Relaxed structures from a DFT study of atomic O adsorbed on Ru(0001) precovered with 1.3 (EtCp) per nm²

They can include metastable forms and reference structures, such as a clean host or a free molecule. Learned potentials proposed many of the starting structures, and made any amorphous part.

A slab (C14H18ORu100), relaxed in rev-vdW-DF2 with the first 50 atoms held:
133
Lattice="13.5531 0 0 -6.7765 11.7373 0 0 0 25" pbc="T T F"
Ru 0 1.565 6
Ru 2.711 1.565 6
Ru 5.421 1.565 6
Ru 8.132 1.565 6
Ru 10.842 1.565 6
Ru -1.355 3.912 6
Ru 1.355 3.912 6
Ru 4.066 3.912 6
Ru 6.777 3.912 6
Ru 9.487 3.912 6
Ru -2.711 6.26 6
Ru 0 6.26 6
Ru 2.711 6.26 6
Ru 5.421 6.26 6
Ru 8.132 6.26 6
Ru -4.066 8.607 6
Ru -1.355 8.607 6
Ru 1.355 8.607 6
Ru 4.066 8.607 6
Ru 6.776 8.607 6
Ru -5.421 10.955 6
Ru -2.711 10.955 6
Ru 0 10.955 6
Ru 2.711 10.955 6
Ru 5.421 10.955 6
Ru 1.355 0.782 8.138
Ru 4.066 0.782 8.138
Ru 6.777 0.782 8.138
Ru 9.487 0.782 8.138
Ru 12.198 0.782 8.138
Ru 0 3.13 8.138
Ru 2.711 3.13 8.138
Ru 5.421 3.13 8.138
Ru 8.132 3.13 8.138
Ru 10.843 3.13 8.138
Ru -1.355 5.477 8.138
Ru 1.355 5.477 8.138
Ru 4.066 5.477 8.138
Ru 6.777 5.477 8.138
Ru 9.487 5.477 8.138
Ru -2.711 7.825 8.138
Ru 0 7.825 8.138
Ru 2.711 7.825 8.138
Ru 5.421 7.825 8.138
Ru 8.132 7.825 8.138
Ru -4.066 10.172 8.138
Ru -1.355 10.172 8.138
Ru 1.355 10.172 8.138
Ru 4.066 10.172 8.138
Ru 6.777 10.172 8.138
Ru 8.128 1.561 10.236
Ru 4.069 8.611 10.233
Ru 0.001 1.567 10.271
Ru 2.708 1.572 10.273
Ru 5.416 1.568 10.274
Ru 10.841 1.563 10.258
Ru -1.355 3.91 10.284
Ru 1.357 3.908 10.273
Ru 4.058 3.901 10.256
Ru 6.784 3.917 10.272
Ru 9.493 3.909 10.273
Ru -2.71 6.262 10.277
Ru -0.004 6.263 10.281
Ru 2.706 6.27 10.289
Ru 5.431 6.275 10.292
Ru 8.138 6.262 10.283
Ru -4.064 8.612 10.271
Ru -1.359 8.609 10.271
Ru 1.36 8.604 10.289
Ru 6.774 8.606 10.286
Ru -5.409 10.959 10.274
Ru -2.715 10.95 10.28
Ru -0.008 10.957 10.27
Ru 2.722 10.952 10.282
Ru 5.413 10.953 10.288
Ru 4.067 0.739 12.323
Ru 6.756 0.75 12.325
Ru 12.224 0.749 12.328
Ru 1.339 0.772 12.333
Ru 0.007 3.12 12.332
Ru -1.347 5.499 12.331
Ru 1.315 5.507 12.33
Ru 4.054 5.458 12.335
Ru 6.81 5.525 12.333
Ru 9.491 5.505 12.332
Ru -2.71 7.826 12.339
Ru 0.013 7.833 12.344
Ru 8.114 7.827 12.344
Ru -4.065 10.166 12.345
Ru -1.344 10.169 12.34
Ru 1.29 10.185 12.323
Ru 6.842 10.205 12.333
Ru 9.499 0.761 12.374
Ru 2.71 3.123 12.448
Ru 5.409 3.117 12.355
Ru 8.151 3.131 12.369
Ru 10.871 3.141 12.433
Ru 2.633 7.801 12.395
Ru 5.502 7.805 12.403
Ru 4.079 10.222 12.386
O 4.064 8.596 13.55
C 8.448 1.793 14.405
C 5.2 4.509 14.405
C 9.729 1.09 14.493
C 10.756 2.158 14.508
C 4.961 3.082 14.485
C 8.654 3.231 14.474
C 10.118 3.443 14.528
C 3.935 5.214 14.472
H 0.321 2.918 14.636
C 3.495 2.909 14.594
C 2.879 4.198 14.624
H 7.522 1.306 14.732
H 6.148 4.99 14.675
H 1.065 5.373 14.698
H 11.755 1.976 14.91
H 3.846 6.207 14.92
H 3.046 2.011 15.018
H 5.649 2.396 14.982
H 7.965 3.891 15.004
H 10.565 4.338 14.964
H 2.287 10.891 15.142
H 4.042 11.083 15.122
C 1.58 4.577 15.288
C 3.1 11.603 15.372
C 0.607 3.447 15.574
H -0.313 3.831 16.039
H 1.043 2.685 16.238
H 1.848 5.081 16.238
C 9.856 0.221 16.865
H 8.911 0.713 17.143
H 10.679 0.904 17.123
H 3.185 11.053 17.48

A slab (C14H18ORu100), relaxed in rev-vdW-DF2 with the first 50 atoms held:
133
Lattice="13.5531 0 0 -6.7765 11.7373 0 0 0 25" pbc="T T F"
Ru 0 1.565 6
Ru 2.711 1.565 6
Ru 5.421 1.565 6
Ru 8.132 1.565 6
Ru 10.842 1.565 6
Ru -1.355 3.912 6
Ru 1.355 3.912 6
Ru 4.066 3.912 6
Ru 6.777 3.912 6
Ru 9.487 3.912 6
Ru -2.711 6.26 6
Ru 0 6.26 6
Ru 2.711 6.26 6
Ru 5.421 6.26 6
Ru 8.132 6.26 6
Ru -4.066 8.607 6
Ru -1.355 8.607 6
Ru 1.355 8.607 6
Ru 4.066 8.607 6
Ru 6.776 8.607 6
Ru -5.421 10.955 6
Ru -2.711 10.955 6
Ru 0 10.955 6
Ru 2.711 10.955 6
Ru 5.421 10.955 6
Ru 1.355 0.782 8.138
Ru 4.066 0.782 8.138
Ru 6.777 0.782 8.138
Ru 9.487 0.782 8.138
Ru 12.198 0.782 8.138
Ru 0 3.13 8.138
Ru 2.711 3.13 8.138
Ru 5.421 3.13 8.138
Ru 8.132 3.13 8.138
Ru 10.843 3.13 8.138
Ru -1.355 5.477 8.138
Ru 1.355 5.477 8.138
Ru 4.066 5.477 8.138
Ru 6.777 5.477 8.138
Ru 9.487 5.477 8.138
Ru -2.711 7.825 8.138
Ru 0 7.825 8.138
Ru 2.711 7.825 8.138
Ru 5.421 7.825 8.138
Ru 8.132 7.825 8.138
Ru -4.066 10.172 8.138
Ru -1.355 10.172 8.138
Ru 1.355 10.172 8.138
Ru 4.066 10.172 8.138
Ru 6.777 10.172 8.138
Ru -0.006 1.563 10.236
Ru 1.356 8.611 10.228
Ru 2.71 1.559 10.264
Ru 5.424 1.569 10.272
Ru 8.133 1.575 10.272
Ru 10.839 1.565 10.276
Ru -1.347 3.918 10.268
Ru 1.361 3.903 10.265
Ru 4.067 3.911 10.28
Ru 6.777 3.904 10.273
Ru 9.481 3.91 10.259
Ru -2.704 6.262 10.269
Ru 0.003 6.274 10.305
Ru 2.716 6.271 10.292
Ru 5.419 6.261 10.282
Ru 8.131 6.264 10.274
Ru -4.064 8.608 10.273
Ru -1.346 8.602 10.294
Ru 4.058 8.598 10.287
Ru 6.776 8.608 10.277
Ru 2.698 10.95 10.299
Ru -5.419 10.953 10.271
Ru -2.715 10.96 10.272
Ru 0.016 10.951 10.292
Ru 5.428 10.957 10.27
Ru 9.487 0.731 12.329
Ru 4.11 0.774 12.326
Ru 6.779 0.755 12.34
Ru 12.175 0.752 12.33
Ru 5.427 3.113 12.329
Ru 1.359 5.442 12.326
Ru -1.318 5.519 12.335
Ru 4.07 5.511 12.333
Ru 6.738 5.494 12.34
Ru 9.478 5.505 12.336
Ru 5.404 7.833 12.345
Ru -2.684 7.855 12.341
Ru 8.125 7.859 12.327
Ru -4.051 10.135 12.332
Ru 6.768 10.135 12.333
Ru -1.409 10.205 12.331
Ru 4.134 10.202 12.333
Ru 1.364 0.759 12.374
Ru 0.018 3.13 12.355
Ru 2.741 3.13 12.432
Ru 8.139 3.119 12.421
Ru 10.83 3.12 12.363
Ru -0.076 7.785 12.412
Ru 2.79 7.78 12.409
Ru 1.357 10.252 12.411
O 1.357 8.602 13.531
C 0.379 1.654 14.415
C 10.655 4.472 14.407
H 6.477 5.497 14.446
C 1.692 1.031 14.498
C 2.662 2.154 14.508
C 0.499 3.107 14.462
C 10.322 3.067 14.492
C 1.948 3.401 14.519
C 9.433 5.259 14.471
C 8.845 2.986 14.582
C 8.318 4.316 14.597
H -0.525 1.122 14.739
H 5.804 3.01 14.688
H -1.927 4.893 14.694
H 3.664 2.034 14.923
H 9.403 6.243 14.946
H 8.333 2.127 15.018
H 10.963 2.332 14.981
H -0.219 3.715 15.018
H 2.341 4.322 14.953
H -3.917 11.029 14.993
C 6.998 4.774 15.147
H -5.663 10.806 15.135
C -4.849 11.525 15.328
C 6.017 3.686 15.546
H 5.064 4.122 15.878
H 7.214 5.428 16.014
H 6.42 3.058 16.355
C 2.015 0.097 16.829
H 2.85 0.779 17.048
H 1.089 0.571 17.188
H -4.604 10.912 17.406

A slab (C14H18ORu100), relaxed in rev-vdW-DF2 with the first 50 atoms held:
133
Lattice="13.5531 0 0 -6.7765 11.7373 0 0 0 25" pbc="T T F"
Ru 0 1.565 6
Ru 2.711 1.565 6
Ru 5.421 1.565 6
Ru 8.132 1.565 6
Ru 10.842 1.565 6
Ru -1.355 3.912 6
Ru 1.355 3.912 6
Ru 4.066 3.912 6
Ru 6.777 3.912 6
Ru 9.487 3.912 6
Ru -2.711 6.26 6
Ru 0 6.26 6
Ru 2.711 6.26 6
Ru 5.421 6.26 6
Ru 8.132 6.26 6
Ru -4.066 8.607 6
Ru -1.355 8.607 6
Ru 1.355 8.607 6
Ru 4.066 8.607 6
Ru 6.776 8.607 6
Ru -5.421 10.955 6
Ru -2.711 10.955 6
Ru 0 10.955 6
Ru 2.711 10.955 6
Ru 5.421 10.955 6
Ru 1.355 0.782 8.138
Ru 4.066 0.782 8.138
Ru 6.777 0.782 8.138
Ru 9.487 0.782 8.138
Ru 12.198 0.782 8.138
Ru 0 3.13 8.138
Ru 2.711 3.13 8.138
Ru 5.421 3.13 8.138
Ru 8.132 3.13 8.138
Ru 10.843 3.13 8.138
Ru -1.355 5.477 8.138
Ru 1.355 5.477 8.138
Ru 4.066 5.477 8.138
Ru 6.777 5.477 8.138
Ru 9.487 5.477 8.138
Ru -2.711 7.825 8.138
Ru 0 7.825 8.138
Ru 2.711 7.825 8.138
Ru 5.421 7.825 8.138
Ru 8.132 7.825 8.138
Ru -4.066 10.172 8.138
Ru -1.355 10.172 8.138
Ru 1.355 10.172 8.138
Ru 4.066 10.172 8.138
Ru 6.777 10.172 8.138
Ru 4.067 8.608 10.232
Ru 0.001 1.565 10.271
Ru 2.707 1.574 10.275
Ru 5.422 1.568 10.261
Ru 8.132 1.57 10.267
Ru 10.843 1.568 10.268
Ru -1.355 3.904 10.291
Ru 1.356 3.904 10.273
Ru 4.064 3.899 10.257
Ru 6.783 3.915 10.263
Ru 9.49 3.91 10.28
Ru -2.715 6.258 10.272
Ru -0.004 6.258 10.281
Ru 2.705 6.264 10.282
Ru 5.429 6.27 10.283
Ru 8.139 6.259 10.277
Ru -4.061 8.601 10.273
Ru -1.358 8.609 10.265
Ru 1.357 8.607 10.28
Ru 6.769 8.602 10.291
Ru 5.405 10.95 10.289
Ru -5.416 10.961 10.284
Ru -2.709 10.953 10.274
Ru 0 10.964 10.265
Ru 2.728 10.95 10.302
Ru 1.341 0.77 12.333
Ru 4.054 0.763 12.314
Ru 6.803 0.804 12.32
Ru 9.492 0.773 12.348
Ru 12.188 0.768 12.34
Ru -0.015 3.102 12.339
Ru 8.162 3.11 12.332
Ru 10.834 3.115 12.336
Ru -1.369 5.431 12.345
Ru 4.054 5.447 12.333
Ru 1.346 5.487 12.323
Ru 6.822 5.499 12.335
Ru 9.457 5.457 12.338
Ru 0.02 7.819 12.35
Ru 8.092 7.824 12.335
Ru -4.098 10.188 12.32
Ru 1.33 10.235 12.322
Ru 6.831 10.203 12.333
Ru 5.437 3.113 12.379
Ru -2.722 7.833 12.412
Ru 2.66 7.797 12.382
Ru 5.498 7.8 12.403
Ru -1.351 10.182 12.409
Ru 4.07 10.254 12.415
Ru 2.713 3.125 12.454
O 4.061 8.6 13.55
C 5.245 4.375 14.431
H -1.46 5.263 14.41
C 4.976 2.961 14.514
C 3.983 5.108 14.457
C -0.321 8.065 14.47
C -0.52 9.521 14.476
C -1.93 9.797 14.53
C 3.509 2.805 14.589
C 2.906 4.104 14.601
C -1.655 7.455 14.568
C -2.636 8.499 14.567
H 0.302 2.842 14.684
H 6.198 4.828 14.725
H 1.09 5.268 14.687
H 9.583 5.816 14.762
H 0.249 10.215 14.828
H 3.908 6.084 14.947
H 3.037 1.915 15.005
H 5.666 2.248 14.967
H 0.524 7.625 15.011
H -3.635 8.391 14.991
H -2.357 10.702 14.964
C -1.83 6.068 15.122
C 1.618 4.487 15.287
C 0.66 3.351 15.606
C -3.23 5.694 15.58
H 10.284 4.643 15.899
H -1.117 5.96 15.963
H -0.226 3.714 16.145
H 1.141 2.577 16.224
H 1.901 5.005 16.226
H -3.558 6.331 16.416

A slab (C14H18ORu100), relaxed in rev-vdW-DF2 with the first 50 atoms held:
133
Lattice="13.5531 0 0 -6.7765 11.7373 0 0 0 25" pbc="T T F"
Ru 0 1.565 6
Ru 2.711 1.565 6
Ru 5.421 1.565 6
Ru 8.132 1.565 6
Ru 10.842 1.565 6
Ru -1.355 3.912 6
Ru 1.355 3.912 6
Ru 4.066 3.912 6
Ru 6.777 3.912 6
Ru 9.487 3.912 6
Ru -2.711 6.26 6
Ru 0 6.26 6
Ru 2.711 6.26 6
Ru 5.421 6.26 6
Ru 8.132 6.26 6
Ru -4.066 8.607 6
Ru -1.355 8.607 6
Ru 1.355 8.607 6
Ru 4.066 8.607 6
Ru 6.776 8.607 6
Ru -5.421 10.955 6
Ru -2.711 10.955 6
Ru 0 10.955 6
Ru 2.711 10.955 6
Ru 5.421 10.955 6
Ru 1.355 0.782 8.138
Ru 4.066 0.782 8.138
Ru 6.777 0.782 8.138
Ru 9.487 0.782 8.138
Ru 12.198 0.782 8.138
Ru 0 3.13 8.138
Ru 2.711 3.13 8.138
Ru 5.421 3.13 8.138
Ru 8.132 3.13 8.138
Ru 10.843 3.13 8.138
Ru -1.355 5.477 8.138
Ru 1.355 5.477 8.138
Ru 4.066 5.477 8.138
Ru 6.777 5.477 8.138
Ru 9.487 5.477 8.138
Ru -2.711 7.825 8.138
Ru 0 7.825 8.138
Ru 2.711 7.825 8.138
Ru 5.421 7.825 8.138
Ru 8.132 7.825 8.138
Ru -4.066 10.172 8.138
Ru -1.355 10.172 8.138
Ru 1.355 10.172 8.138
Ru 4.066 10.172 8.138
Ru 6.777 10.172 8.138
Ru -2.708 10.957 10.232
Ru -0.01 1.564 10.269
Ru 2.719 1.559 10.286
Ru 5.407 1.563 10.283
Ru 8.139 1.565 10.266
Ru 10.844 1.558 10.273
Ru -1.347 3.913 10.273
Ru 1.355 3.914 10.259
Ru 4.061 3.916 10.269
Ru 6.781 3.908 10.258
Ru 9.486 3.907 10.252
Ru -2.713 6.254 10.285
Ru 0.003 6.265 10.267
Ru 2.707 6.264 10.271
Ru 5.42 6.261 10.29
Ru 8.13 6.261 10.272
Ru -4.069 8.62 10.294
Ru -1.35 8.623 10.297
Ru 1.359 8.606 10.26
Ru 4.063 8.612 10.281
Ru 6.774 8.608 10.274
Ru -5.414 10.946 10.301
Ru -0.007 10.939 10.295
Ru 2.71 10.953 10.275
Ru 5.421 10.957 10.274
Ru 6.824 0.791 12.33
Ru 9.502 0.756 12.332
Ru 12.158 0.762 12.334
Ru 5.405 3.105 12.323
Ru 10.847 3.103 12.325
Ru -1.349 5.52 12.314
Ru 4.065 5.521 12.319
Ru -2.688 7.785 12.328
Ru 2.715 7.847 12.335
Ru 5.394 7.845 12.335
Ru -0.007 7.858 12.339
Ru 8.133 7.862 12.331
Ru 1.353 10.159 12.344
Ru 4.069 10.178 12.345
Ru 6.777 10.154 12.342
Ru 1.307 0.77 12.351
Ru 4.091 0.849 12.387
Ru -0.029 3.136 12.362
Ru 2.743 3.133 12.36
Ru 8.134 3.115 12.357
Ru 1.355 5.479 12.422
Ru 6.76 5.489 12.421
Ru 9.496 5.489 12.399
Ru -4.128 10.126 12.406
Ru -1.282 10.126 12.409
O -2.71 10.967 13.552
H 1.399 0.381 14.204
C 9.284 4.36 14.428
H 6.922 0.754 14.514
C 1.305 2.646 14.528
C 0.146 3.514 14.512
C 2.5 3.473 14.499
C 8.082 3.499 14.48
C 6.942 4.449 14.478
C 0.631 4.907 14.524
C 2.065 4.882 14.52
C 7.431 5.802 14.525
C 8.906 5.75 14.508
H 10.249 3.988 14.789
H 5.959 4.167 14.865
H 0.037 5.729 14.925
H 2.686 5.684 14.921
C 1.31 1.219 14.996
H 3.413 3.146 15.005
H -0.795 3.229 14.985
H 9.527 6.516 14.975
H 6.876 6.629 14.969
H 12.721 0.897 15.225
H 9.039 1.758 15.284
C 6.92 1.39 15.434
H 2.252 1.042 15.544
H 5.953 1.913 15.474
C 8.111 2.334 15.457
C 0.092 0.811 15.821
H -6.599 11.498 16.134
H 6.963 0.676 16.271
H 8.197 2.764 16.477
H -0.004 1.441 16.718
